Relaxed structures from a DFT study of these cases:
- (cyclopentadienyl)tris(dimethylamido)hafnium adsorbed on a full inhibitor layer of (dimethylamino)trimethylsilane (bound by SiMe3(NMe2) + H* → SiC3H9* + C2H7N; 2.5 per nm²), less one molecule per cell, on amorphous HfO2 with 6.7 OH per nm²
- the reaction O-H* + HfCp(NMe2)3 → O-Hf(C5H5)(NMe2)2* + HNMe2 (HfCp(NMe2)3 = (cyclopentadienyl)tris(dimethylamido)hafnium) at a full inhibitor layer of (dimethylamino)trimethylsilane (bound by SiMe3(NMe2) + H* → SiC3H9* + C2H7N; 2.5 per nm²), less one molecule per cell, on amorphous HfO2 with 6.7 OH per nm²
- the reaction O-[C3H9Si]* + HfCp(NMe2)3 → O-Hf(C5H5)(NMe2)2* + [C3H9Si]NMe2 (HfCp(NMe2)3 = (cyclopentadienyl)tris(dimethylamido)hafnium) at a full inhibitor layer of (dimethylamino)trimethylsilane (bound by SiMe3(NMe2) + H* → SiC3H9* + C2H7N; 2.5 per nm²) on amorphous HfO2 with 6.7 OH per nm²
- the reaction O-[C3H9Si]* + HfCp(NMe2)3 → O-Hf(C5H5)(NMe2)2* + [C3H9Si]NMe2 (HfCp(NMe2)3 = (cyclopentadienyl)tris(dimethylamido)hafnium) at a full inhibitor layer of (dimethylamino)trimethylsilane (bound by SiMe3(NMe2) + H* → SiC3H9* + C2H7N; 2.5 per nm²), less one molecule per cell, on amorphous HfO2 with 6.7 OH per nm²
- the reaction O-H* + HfCp(NMe2)3 → O-Hf(C5H5)(NMe2)2* + HNMe2 (HfCp(NMe2)3 = (cyclopentadienyl)tris(dimethylamido)hafnium) at a full inhibitor layer of (dimethylamino)trimethylsilane (bound by SiMe3(NMe2) + H* → SiC3H9* + C2H7N; 2.5 per nm²) on amorphous HfO2 with 6.7 OH per nm²
- (cyclopentadienyl)tris(dimethylamido)hafnium adsorbed on a full inhibitor layer of (dimethylamino)trimethylsilane (bound by SiMe3(NMe2) + H* → SiC3H9* + C2H7N; 2.5 per nm²) on amorphous HfO2 with 6.7 OH per nm²

They can include metastable forms and reference structures, such as a clean host or a free molecule. Learned potentials proposed many of the starting structures, and made any amorphous part.

A slab (C20H61Hf29N3O63Si3), relaxed in r2SCAN+rVV10 with the first 49 atoms held:
179
Lattice="11.0452 0 0 -0.3012 10.8186 0 0 0 32.5" pbc="T T F"
H 3.936 6.808 6
O 4.147 7.473 6.655
H 0.503 1.544 7.021
H 2.618 3.776 7.005
O 1.034 0.885 7.479
O 1.971 3.436 7.627
H 6.892 8.544 7.691
O 1.544 9.102 7.87
O 9.528 8.735 8.066
Hf 3.057 7.979 8.209
H 4.377 10.627 8.22
O 2.018 6.307 8.3
O 4.565 9.685 8.312
O 6.901 8.257 8.61
Hf -0.088 9.996 8.559
O 10.165 4.413 8.75
Hf 2.333 1.742 8.914
O 4.261 1.958 8.916
Hf 1.026 4.792 8.981
H 6.879 6.044 8.958
O 9.872 0.572 9.287
O 6.962 5.309 9.578
O 7.571 2.533 9.751
Hf 8.725 8.243 9.782
O 1.72 0.124 9.932
Hf 5.617 9.168 10.042
O 1.548 3.061 10.13
Hf 8.717 4.309 10.109
O 3.958 7.954 10.117
Hf 5.618 2.347 10.356
O 9.403 6.454 10.389
O 10.53 9.066 10.431
O 5.564 0.263 10.567
Hf 8.797 1.012 10.78
O 7.66 9.826 10.836
O 0.983 5.385 10.872
O 5.046 4.194 10.951
O 6.887 7.56 10.973
O 9.74 2.813 11.216
Hf 6.206 5.764 11.69
O 1.466 8.172 11.661
Hf 0.733 10.249 11.7
Hf -0.152 6.857 11.828
Hf 0.517 3.438 11.92
O 7.726 4.499 11.956
O 4.279 2.079 12.061
O 6.846 1.814 12.203
Hf 3.387 7.977 12.179
O 5.192 9.052 12.168
O 9.964 0.183 12.263
O 4.174 6.125 12.344
O 0.997 1.493 12.351
Hf 5.183 0.306 12.641
O 10.283 5.047 12.592
O 2.782 10.192 12.57
Hf 4.037 3.955 12.806
O 9.402 8.104 12.805
Hf 7.377 8.685 12.759
O 2.067 4.022 13.149
O 6.74 6.886 13.472
O 6.715 10.462 13.493
Hf 7.484 3.152 13.581
O 5.806 4.319 13.588
O 0.436 9.913 13.733
O 0.389 6.881 13.921
Hf 10.775 1.069 13.993
O -0.066 3.162 14.192
O 8.848 1.745 14.314
O 2.992 8.104 14.252
O 4.5 0.016 14.547
Hf 10.239 5.159 14.576
Hf 2.25 10.077 14.75
O 3.856 2.8 14.809
O 8.294 4.697 14.838
Hf 10.137 8.612 14.757
O 6.479 1.89 14.932
H 5.727 4.903 14.932
O 7.921 8.753 14.879
O 1.541 1.241 15.078
Hf 1.863 3.342 15.097
Hf 7.883 0.158 15.169
O 3.212 5.241 15.154
Hf 7.461 6.652 15.387
Hf 1.891 6.824 15.396
O 9.601 10.533 15.399
O 9.495 6.839 15.619
O 0.758 5.035 15.812
Hf 4.828 1.466 15.911
O 5.831 5.335 15.856
O 0.98 8.647 15.875
O 3.377 0.006 16.666
O 6.615 0.224 16.83
Hf 4.168 4.87 16.921
O 2.552 3.416 17.143
O 6.905 7.371 17.136
H 10.489 3.198 17.152
H 10.995 1.496 17.26
O 2.885 6.572 17.254
H 2.743 0.17 17.369
O 5.102 2.963 17.429
H 6.221 6.943 17.668
C 10.949 2.446 17.8
H 6.003 3.053 17.76
H 4.82 8.708 17.868
H 8.351 8.836 17.984
H 2.849 7.052 18.087
H 8.957 10.501 18.217
H 7.632 3.881 18.26
Si 1.579 2.994 18.43
Si 6.501 10.451 18.382
O 5.026 5.622 18.588
C 8.222 9.759 18.551
H 10.274 2.316 18.651
H 8.248 5.462 18.677
C 5.059 9.33 18.732
H 4.199 9.971 18.937
H 0.907 5.294 19.022
H -0.106 9.198 18.978
H 1.996 0.6 19.082
C 7.697 4.605 19.078
H 3.472 1.577 19.198
C 2.392 1.582 19.363
H 7.432 1.825 19.42
H 5.693 1.535 19.541
C 1.412 4.472 19.534
C 6.672 1.057 19.585
H 5.22 8.688 19.598
H 2.5 9.042 19.598
H 8.44 9.554 19.604
C 0.332 8.568 19.738
Si 6.073 5.239 19.79
H 8.314 4.152 19.862
H 2.386 4.839 19.871
C 1.705 8.468 20.05
H 10.954 0.552 20.091
H 7.062 7.484 20.183
H 2.223 1.67 20.439
H 4.712 3.24 20.405
H 0.832 4.226 20.427
H 9.301 0.97 20.546
H 6.804 0.687 20.607
H 9.605 7.508 20.575
C 10.674 7.67 20.579
C 6.56 6.736 20.801
C 10.332 0.897 20.92
C 5.237 4.029 20.946
C 1.856 7.506 21.08
H 10.657 1.921 21.175
H 5.705 7.211 21.291
C 0.573 7.008 21.401
H 4.304 0.311 21.473
H 2.785 7.21 21.545
H 5.945 3.552 21.629
H 4.496 4.557 21.552
H 7.256 6.428 21.588
H 3.811 9.371 21.554
N 10.437 0.008 22.054
H 0.351 6.26 22.146
C 3.658 10.296 22.107
Hf 0.561 9.396 22.175
N 2.274 10.464 22.489
H 2.772 1.75 22.687
H 8.475 0.383 22.758
H 4.316 10.275 22.989
C 9.522 0.411 23.099
C 2.426 0.873 23.257
H 9.418 7.906 23.335
H 9.719 1.446 23.427
H 1.383 1.04 23.535
N 0.194 8.693 24.043
H 9.317 10.581 23.97
H 3.022 0.839 24.181
C 10.051 7.887 24.23
H 10.292 6.833 24.447
H 9.438 8.26 25.063
H 1.918 9.303 25.057
C 1.032 8.688 25.22
H 1.366 7.671 25.477
H 0.496 9.082 26.097

A slab (C20H61Hf29N3O63Si3), relaxed in r2SCAN+rVV10 with the first 49 atoms held:
179
Lattice="11.0452 0 0 -0.3012 10.8186 0 0 0 32.5" pbc="T T F"
H 3.936 6.808 6
O 4.147 7.473 6.655
H 0.503 1.544 7.021
H 2.618 3.776 7.005
O 1.034 0.885 7.479
O 1.971 3.436 7.627
H 6.892 8.544 7.691
O 1.544 9.102 7.869
O 9.528 8.735 8.066
Hf 3.057 7.979 8.209
H 4.377 10.627 8.22
O 2.018 6.307 8.3
O 4.565 9.685 8.312
O 6.901 8.257 8.61
Hf -0.088 9.996 8.559
O 10.165 4.413 8.75
Hf 2.333 1.742 8.914
O 4.261 1.958 8.916
Hf 1.026 4.792 8.981
H 6.879 6.044 8.958
O 9.872 0.572 9.287
O 6.962 5.309 9.578
O 7.571 2.533 9.751
Hf 8.725 8.243 9.782
O 1.72 0.124 9.932
Hf 5.617 9.168 10.042
O 1.548 3.061 10.13
Hf 8.717 4.309 10.109
O 3.958 7.954 10.117
Hf 5.618 2.347 10.356
O 9.403 6.454 10.389
O 10.53 9.066 10.431
O 5.564 0.263 10.567
Hf 8.797 1.012 10.78
O 7.66 9.826 10.836
O 0.983 5.385 10.872
O 5.046 4.194 10.951
O 6.887 7.56 10.973
O 9.74 2.813 11.216
Hf 6.206 5.764 11.69
O 1.466 8.172 11.661
Hf 0.733 10.249 11.7
Hf -0.152 6.857 11.828
Hf 0.517 3.438 11.92
O 7.726 4.499 11.956
O 4.279 2.079 12.061
O 6.846 1.814 12.203
Hf 3.387 7.977 12.179
O 5.192 9.052 12.168
O 9.963 0.184 12.264
O 4.172 6.124 12.344
O 0.995 1.493 12.35
Hf 5.179 0.306 12.642
O 10.286 5.047 12.596
O 2.783 10.192 12.566
Hf 4.036 3.956 12.808
O 9.403 8.101 12.802
Hf 7.379 8.691 12.755
O 2.067 4.016 13.154
O 6.738 6.889 13.469
O 6.713 10.464 13.492
Hf 7.485 3.148 13.582
O 5.807 4.317 13.586
O 0.436 9.912 13.733
O 0.388 6.881 13.926
Hf 10.776 1.07 13.995
O -0.066 3.164 14.202
O 2.993 8.103 14.249
O 8.848 1.745 14.316
O 4.496 0.015 14.549
Hf 10.238 5.161 14.581
O 3.86 2.803 14.834
O 8.295 4.697 14.831
Hf 10.137 8.611 14.756
Hf 2.248 10.078 14.75
O 6.477 1.889 14.931
H 5.744 4.878 14.928
O 7.926 8.759 14.867
O 1.546 1.242 15.074
Hf 1.865 3.345 15.106
Hf 7.882 0.157 15.167
O 3.213 5.238 15.154
Hf 7.449 6.655 15.375
Hf 1.899 6.824 15.395
O 9.604 10.533 15.394
O 9.483 6.842 15.626
O 0.756 5.041 15.822
Hf 4.833 1.455 15.923
O 5.848 5.31 15.854
O 0.983 8.644 15.874
O 3.362 0.001 16.669
O 6.597 0.22 16.821
Hf 4.186 4.86 16.918
O 6.81 7.441 17.067
H 10.491 2.911 17.152
O 2.538 3.45 17.159
O 2.927 6.587 17.245
H 2.705 0.146 17.356
H 0.149 1.297 17.36
O 5.085 2.942 17.447
H 6.147 6.999 17.614
C -0.01 2.263 17.847
H 5.962 3.01 17.84
H 8.367 8.869 17.795
H 4.763 8.785 17.911
H 7.629 3.891 18.029
H 2.976 7.113 18.049
H 8.975 10.507 18.139
H 8.327 5.448 18.407
C 8.25 9.741 18.436
Si 6.524 10.448 18.37
Si 1.572 3.057 18.456
O 5.066 5.604 18.58
H 1.644 9.339 18.626
H 10.371 2.11 18.705
C 7.781 4.605 18.844
H 0.687 5.344 18.761
C 5.073 9.356 18.787
H 0.131 8.527 18.998
H 2.799 0.953 19.14
H 4.233 9.982 19.104
H 0.265 10.28 19.215
H 7.544 1.822 19.347
C 0.799 9.337 19.334
C 1.187 4.611 19.4
H 8.506 9.442 19.455
C 6.79 1.061 19.567
H 5.808 1.537 19.573
C 2.519 1.913 19.577
H 8.444 4.132 19.576
H 5.295 8.662 19.597
Si 6.238 5.289 19.687
H 2.11 5.062 19.775
H 3.444 2.409 19.88
H 7.244 7.552 19.879
H 2.942 8.015 20.078
H 10.075 0.545 20.285
H 0.545 4.41 20.262
H 1.485 7.061 20.418
H 1.961 1.689 20.491
H 6.984 0.704 20.584
H 5.2 3.203 20.611
C 6.837 6.82 20.577
C 2.065 7.935 20.743
N 1.258 9.144 20.695
C 5.556 4.153 21.004
H 6.057 7.294 21.177
H 7.641 6.523 21.259
C 10.128 0.453 21.358
H 4.715 4.644 21.505
H 4.389 0.764 21.556
H 8.921 9.263 21.717
H 6.31 3.929 21.764
H 2.434 7.741 21.751
H 0.041 2.36 21.986
H 3.621 9.936 21.998
C 9.371 10.162 22.114
C 10.648 1.409 22.255
C 3.979 0.145 22.368
Hf 0.826 10.167 22.431
H 3.155 2.665 22.51
N 2.675 0.627 22.801
H -0.208 7.501 22.889
H 4.703 0.165 23.195
C 2.789 1.98 23.292
C 9.607 10.44 23.48
C 10.52 0.894 23.568
H 1.83 2.355 23.648
H 1.083 6.616 23.704
C 0.447 7.513 23.767
N 1.242 8.722 23.803
H 3.505 2.042 24.125
H 9.378 9.789 24.31
H 10.837 1.38 24.479
H -0.185 7.402 24.662
H 2.834 7.889 24.907
C 2.137 8.741 24.935
H 2.721 9.662 24.94
H 1.592 8.676 25.89

A slab (C9H38Hf28O63Si3), relaxed in r2SCAN+rVV10 with the first 49 atoms held:
141
Lattice="11.0452 0 0 -0.3012 10.8186 0 0 0 30" pbc="T T F"
H 3.936 6.808 6
O 4.147 7.473 6.655
H 0.503 1.544 7.021
H 2.618 3.776 7.005
O 1.034 0.885 7.479
O 1.971 3.436 7.627
H 6.892 8.544 7.691
O 1.544 9.102 7.87
O 9.528 8.735 8.066
Hf 3.057 7.979 8.209
H 4.377 10.627 8.22
O 2.018 6.307 8.3
O 4.565 9.685 8.312
O 6.901 8.257 8.61
Hf -0.088 9.996 8.559
O 10.165 4.413 8.75
Hf 2.333 1.742 8.914
O 4.261 1.958 8.916
Hf 1.026 4.792 8.981
H 6.879 6.044 8.958
O 9.872 0.572 9.287
O 6.962 5.309 9.578
O 7.571 2.533 9.751
Hf 8.725 8.243 9.782
O 1.72 0.124 9.932
Hf 5.617 9.168 10.042
O 1.548 3.061 10.13
Hf 8.717 4.309 10.109
O 3.958 7.954 10.117
Hf 5.618 2.347 10.356
O 9.403 6.454 10.389
O 10.53 9.066 10.431
O 5.564 0.263 10.567
Hf 8.797 1.012 10.78
O 7.66 9.826 10.836
O 0.983 5.385 10.872
O 5.046 4.194 10.951
O 6.887 7.56 10.973
O 9.74 2.813 11.216
Hf 6.206 5.764 11.69
O 1.466 8.172 11.661
Hf 0.733 10.249 11.7
Hf -0.152 6.857 11.828
Hf 0.517 3.438 11.92
O 7.726 4.499 11.956
O 4.279 2.079 12.061
O 6.846 1.814 12.203
Hf 3.387 7.977 12.179
O 5.192 9.052 12.168
O 9.962 0.182 12.264
O 4.172 6.122 12.345
O 0.994 1.492 12.351
Hf 5.177 0.305 12.643
O 10.287 5.045 12.596
O 2.785 10.194 12.568
Hf 4.037 3.958 12.809
O 9.403 8.103 12.799
Hf 7.379 8.694 12.753
O 2.068 4.002 13.154
O 6.738 6.891 13.469
O 6.709 10.463 13.493
Hf 7.489 3.145 13.582
O 5.808 4.31 13.588
O 0.439 9.914 13.733
O 0.383 6.883 13.921
Hf 10.777 1.069 13.994
O -0.067 3.162 14.205
O 2.995 8.108 14.245
O 8.849 1.739 14.312
O 4.497 0.021 14.554
Hf 10.236 5.159 14.581
O 8.295 4.694 14.83
Hf 10.137 8.61 14.753
Hf 2.249 10.081 14.758
O 6.484 1.885 14.939
O 3.863 2.804 14.856
H 5.761 4.866 14.926
O 7.932 8.762 14.863
O 1.544 1.242 15.083
Hf 1.861 3.343 15.11
O 3.213 5.236 15.131
Hf 7.889 0.149 15.169
Hf 7.445 6.661 15.374
Hf 1.897 6.827 15.381
O 9.609 10.533 15.398
O 9.481 6.841 15.624
O 0.76 5.043 15.816
Hf 4.844 1.454 15.931
O 5.859 5.302 15.853
O 0.986 8.644 15.87
O 3.376 0 16.682
O 6.65 0.216 16.849
Hf 4.18 4.86 16.892
O 6.768 7.473 17.039
O 2.537 3.456 17.168
O 2.925 6.594 17.214
H -0.026 1.66 17.258
H 2.74 0.154 17.386
H 10.367 3.311 17.426
O 5.104 2.954 17.451
H 6.13 6.996 17.588
H 6.003 3.042 17.788
C 10.944 2.527 17.924
H 8.332 8.783 17.942
H 3.034 7.13 18.002
H 7.636 4.118 18.129
H 9.118 10.373 18.113
Si 6.672 10.576 18.425
Si 1.58 3.117 18.489
O 5.005 5.66 18.549
C 8.327 9.72 18.498
H 8.232 5.687 18.622
H 5.077 8.678 18.574
H 10.373 2.208 18.802
H 0.923 5.445 18.945
H 4.305 10.228 18.923
H 7.92 1.97 19.032
C 7.716 4.793 18.986
C 5.209 9.634 19.082
H 1.972 0.758 19.226
H 3.464 1.713 19.317
C 7.17 1.3 19.46
C 2.384 1.74 19.478
C 1.421 4.66 19.518
H 8.577 9.5 19.541
H 6.242 1.857 19.587
H 8.364 4.313 19.724
Si 6.081 5.334 19.744
H 2.398 5.037 19.834
H 6.934 7.626 20.143
H 5.309 9.453 20.153
H 4.835 3.257 20.35
H 0.833 4.466 20.419
H 7.518 1.028 20.462
H 2.216 1.88 20.549
C 6.467 6.853 20.755
C 5.316 4.071 20.894
H 5.571 7.273 21.217
H 4.545 4.557 21.499
H 6.047 3.635 21.579
H 7.165 6.593 21.556

A slab (C9H38Hf28O63Si3), relaxed in r2SCAN+rVV10 with the first 49 atoms held:
141
Lattice="11.0452 0 0 -0.3012 10.8186 0 0 0 30" pbc="T T F"
H 3.936 6.808 6
O 4.147 7.473 6.655
H 0.503 1.544 7.021
H 2.618 3.776 7.005
O 1.034 0.885 7.479
O 1.971 3.436 7.627
H 6.892 8.544 7.691
O 1.544 9.102 7.87
O 9.528 8.735 8.066
Hf 3.057 7.979 8.209
H 4.377 10.627 8.22
O 2.018 6.307 8.3
O 4.565 9.685 8.312
O 6.901 8.257 8.61
Hf -0.088 9.996 8.559
O 10.165 4.413 8.75
Hf 2.333 1.742 8.914
O 4.261 1.958 8.916
Hf 1.026 4.792 8.981
H 6.879 6.044 8.958
O 9.872 0.572 9.287
O 6.962 5.309 9.578
O 7.571 2.533 9.751
Hf 8.725 8.243 9.782
O 1.72 0.124 9.932
Hf 5.617 9.168 10.042
O 1.548 3.061 10.13
Hf 8.717 4.309 10.109
O 3.958 7.954 10.117
Hf 5.618 2.347 10.356
O 9.403 6.454 10.389
O 10.53 9.066 10.431
O 5.564 0.263 10.567
Hf 8.797 1.012 10.78
O 7.66 9.826 10.836
O 0.983 5.385 10.872
O 5.046 4.194 10.951
O 6.887 7.56 10.973
O 9.74 2.813 11.216
Hf 6.206 5.764 11.69
O 1.466 8.172 11.661
Hf 0.733 10.249 11.7
Hf -0.152 6.857 11.828
Hf 0.517 3.438 11.92
O 7.726 4.499 11.956
O 4.279 2.079 12.061
O 6.846 1.814 12.203
Hf 3.387 7.977 12.179
O 5.192 9.052 12.168
O 9.968 0.184 12.25
O 0.998 1.504 12.355
O 4.145 6.117 12.376
Hf 5.193 0.31 12.637
O 10.291 5.043 12.596
O 2.778 10.189 12.559
Hf 4.032 3.932 12.777
O 9.373 8.109 12.765
Hf 7.355 8.686 12.768
O 2.079 4.077 13.243
O 6.715 6.884 13.464
O 6.673 10.462 13.53
Hf 7.464 3.166 13.601
O 5.786 4.322 13.565
O 0.421 9.902 13.731
O 0.356 6.935 13.901
Hf 10.726 1.047 13.979
O -0.085 3.135 14.204
O 2.983 8.131 14.25
O 8.809 1.712 14.298
O 4.421 0.181 14.514
Hf 10.294 5.167 14.568
Hf 10.07 8.591 14.72
Hf 2.246 10.129 14.73
O 8.338 4.654 14.826
O 7.921 8.753 14.84
O 3.837 3.012 14.881
O 1.539 1.193 15.047
O 6.462 1.932 14.962
H 5.62 4.805 15.148
Hf 7.852 0.148 15.203
Hf 1.833 3.217 15.161
Hf 7.407 6.556 15.375
O 9.577 10.526 15.384
Hf 1.863 6.991 15.47
O 9.483 6.81 15.592
O 0.955 5.08 15.656
O 0.953 8.684 15.926
Hf 4.821 1.547 15.957
O 5.806 5.295 15.983
O 3.391 0.026 16.655
O 3.229 6.346 16.698
O 6.496 0.22 16.815
H 10.443 2.658 16.752
O 6.973 7.471 17.036
H 0.281 1.197 17.239
O 2.493 3.467 17.152
H 2.832 0.045 17.437
C -0.04 2.187 17.568
O 5.069 2.857 17.575
Hf 4.278 4.911 17.553
H 6.469 6.966 17.702
H 4.773 8.57 17.76
H 8.413 9.073 17.822
H 7.655 3.351 17.919
H 8.682 4.76 17.859
H 5.817 2.737 18.17
H 10.823 5.144 18.184
Si 1.336 3.229 18.345
H 8.808 10.752 18.285
H 10.27 2.04 18.365
Si 6.366 10.381 18.358
C 8.144 4.1 18.548
C 8.161 9.893 18.495
O 5.781 5.685 18.649
C 5.065 9.091 18.671
C 0.518 4.809 18.911
H 1.25 5.598 19.063
H 4.174 9.559 19.101
H 8.897 3.597 19.157
H 2.408 1.208 19.297
O 3.404 4.815 19.331
H 8.463 7.14 19.4
H 5.417 8.337 19.38
H 8.389 9.563 19.511
C 6.393 0.897 19.644
H 7.086 1.738 19.559
Si 7.004 5.161 19.595
H 5.368 1.275 19.659
C 2.006 2.141 19.706
H -0.001 4.644 19.86
H 3.824 5.183 20.108
C 8.013 6.592 20.23
H 2.797 2.636 20.265
H 1.205 1.864 20.398
H 6.571 0.451 20.628
H 5.59 3.45 20.761
H 7.403 7.291 20.808
H 8.819 6.24 20.879
C 6.313 4.213 21.056
H 7.106 3.719 21.623
H 5.806 4.9 21.741

A slab (C20H61Hf29N3O63Si3), relaxed in r2SCAN+rVV10 with the first 49 atoms held:
179
Lattice="11.0452 0 0 -0.3012 10.8186 0 0 0 32.5" pbc="T T F"
H 3.936 6.808 6
O 4.147 7.473 6.655
H 0.503 1.544 7.021
H 2.618 3.776 7.005
O 1.034 0.885 7.479
O 1.971 3.436 7.627
H 6.892 8.544 7.691
O 1.544 9.102 7.869
O 9.528 8.735 8.066
Hf 3.057 7.979 8.209
H 4.377 10.627 8.22
O 2.018 6.307 8.3
O 4.565 9.685 8.312
O 6.901 8.257 8.61
Hf -0.088 9.996 8.559
O 10.165 4.413 8.75
Hf 2.333 1.742 8.914
O 4.261 1.958 8.916
Hf 1.026 4.792 8.981
H 6.879 6.044 8.958
O 9.872 0.572 9.287
O 6.962 5.309 9.578
O 7.571 2.533 9.751
Hf 8.725 8.243 9.782
O 1.72 0.124 9.932
Hf 5.617 9.168 10.042
O 1.548 3.061 10.13
Hf 8.717 4.309 10.109
O 3.958 7.954 10.117
Hf 5.618 2.347 10.356
O 9.403 6.454 10.389
O 10.53 9.066 10.431
O 5.564 0.263 10.567
Hf 8.797 1.012 10.78
O 7.66 9.826 10.836
O 0.983 5.385 10.872
O 5.046 4.194 10.951
O 6.887 7.56 10.973
O 9.74 2.813 11.216
Hf 6.206 5.764 11.69
O 1.466 8.172 11.661
Hf 0.733 10.249 11.7
Hf -0.152 6.857 11.828
Hf 0.517 3.438 11.92
O 7.726 4.499 11.956
O 4.279 2.079 12.061
O 6.846 1.814 12.203
Hf 3.387 7.977 12.179
O 5.192 9.052 12.168
O 9.967 0.183 12.246
O 0.998 1.506 12.353
O 4.145 6.121 12.37
Hf 5.189 0.313 12.634
O 10.3 5.043 12.613
O 2.783 10.182 12.559
Hf 4.033 3.938 12.783
O 9.384 8.101 12.772
Hf 7.357 8.692 12.774
O 2.071 4.082 13.238
O 6.719 6.89 13.472
O 6.66 10.466 13.532
Hf 7.449 3.173 13.6
O 5.788 4.349 13.562
O 0.42 9.905 13.72
O 0.38 6.914 13.926
Hf 10.727 1.047 13.974
O -0.081 3.126 14.235
O 8.803 1.715 14.288
O 2.984 8.121 14.26
O 4.408 0.243 14.503
Hf 10.299 5.156 14.589
Hf 10.073 8.593 14.725
Hf 2.254 10.125 14.713
O 3.84 3.021 14.842
O 8.346 4.64 14.823
O 7.93 8.775 14.834
O 1.548 1.193 15.038
O 6.444 1.973 14.981
Hf 7.861 0.152 15.192
Hf 1.846 3.21 15.156
H 5.595 4.759 15.287
Hf 7.382 6.515 15.373
O 9.587 10.536 15.373
Hf 1.857 6.986 15.483
O 9.467 6.806 15.587
O 0.952 5.04 15.711
O 0.961 8.712 15.89
Hf 4.802 1.586 15.965
O 5.854 5.257 16.087
O 3.288 6.187 16.574
O 3.15 10.767 16.633
O 6.546 0.287 16.815
O 6.925 7.491 17.008
O 2.522 3.147 17.179
H 0.957 0.125 17.316
H 10.804 1.398 17.306
H 2.65 10.646 17.445
H 7.772 4.011 17.543
O 5.113 2.93 17.613
H 6.37 7.011 17.643
H 4.832 8.862 17.698
H 8.476 8.993 17.713
H 6.053 3.01 17.823
Hf 4.183 4.911 17.762
H 1.174 5.993 17.83
C 0.593 0.979 17.88
H 8.937 5.272 17.87
H 8.965 10.688 17.936
H 2.934 8.026 18.197
C 8.319 9.891 18.311
Si 6.545 10.454 18.333
Si 1.752 2.339 18.423
C 8.3 4.523 18.354
H 0.013 4.046 18.539
C 1.062 6.845 18.485
C 1.997 7.885 18.71
C 5.208 9.207 18.662
H 0.161 0.593 18.811
H 8.954 3.801 18.844
O 5.724 5.67 18.781
H 3.647 0.852 19.082
H 5.56 8.335 19.208
H 4.382 9.647 19.227
C 0.548 3.459 19.289
H 8.661 9.68 19.328
H 7.521 1.777 19.406
O 3.136 5.155 19.411
C 0.016 6.993 19.407
H 8.234 7.545 19.386
H 10.218 6.333 19.498
C 6.779 0.998 19.609
C 3.03 1.606 19.574
Si 7.12 5.355 19.563
H 5.799 1.466 19.68
H 10.856 2.864 19.837
C 1.492 8.694 19.753
H 3.706 2.369 19.961
H 1.003 4.153 19.986
C 7.843 6.947 20.206
C 0.28 8.136 20.2
H 1.983 9.561 20.167
H 2.537 1.125 20.423
H 7.016 0.58 20.592
Hf 2.177 6.385 20.729
H 7.087 7.539 20.723
H 6.151 3.404 20.832
H 8.649 6.765 20.917
C 6.831 4.234 21.039
H 10.216 4.925 21.007
H 10.717 8.489 21.02
H 5.139 6.891 21.176
H 4.155 4.466 21.348
H 5.117 8.654 21.301
H 2.109 3.223 21.386
H 7.777 3.798 21.375
C 4.761 7.725 21.774
H 6.433 4.809 21.877
N 3.326 7.68 21.853
C 10.504 5.122 22.037
N 3.487 4.652 22.093
N 0.752 5.746 22.133
H 3.133 9.775 22.13
C 2.676 3.442 22.284
H 3.3 2.576 22.536
H 9.714 5.739 22.501
H 10.482 4.152 22.569
H 1.728 8.807 22.627
C 2.819 8.817 22.582
H 5.24 7.686 22.767
H 1.972 3.618 23.095
H 4.864 5.779 23.231
C 4.219 4.915 23.338
C 0.993 6.067 23.527
H 4.827 4.05 23.632
H 3.191 8.819 23.619
H 1.961 6.546 23.666
H 0.22 6.752 23.917
H 3.504 5.114 24.134
H 0.959 5.172 24.175
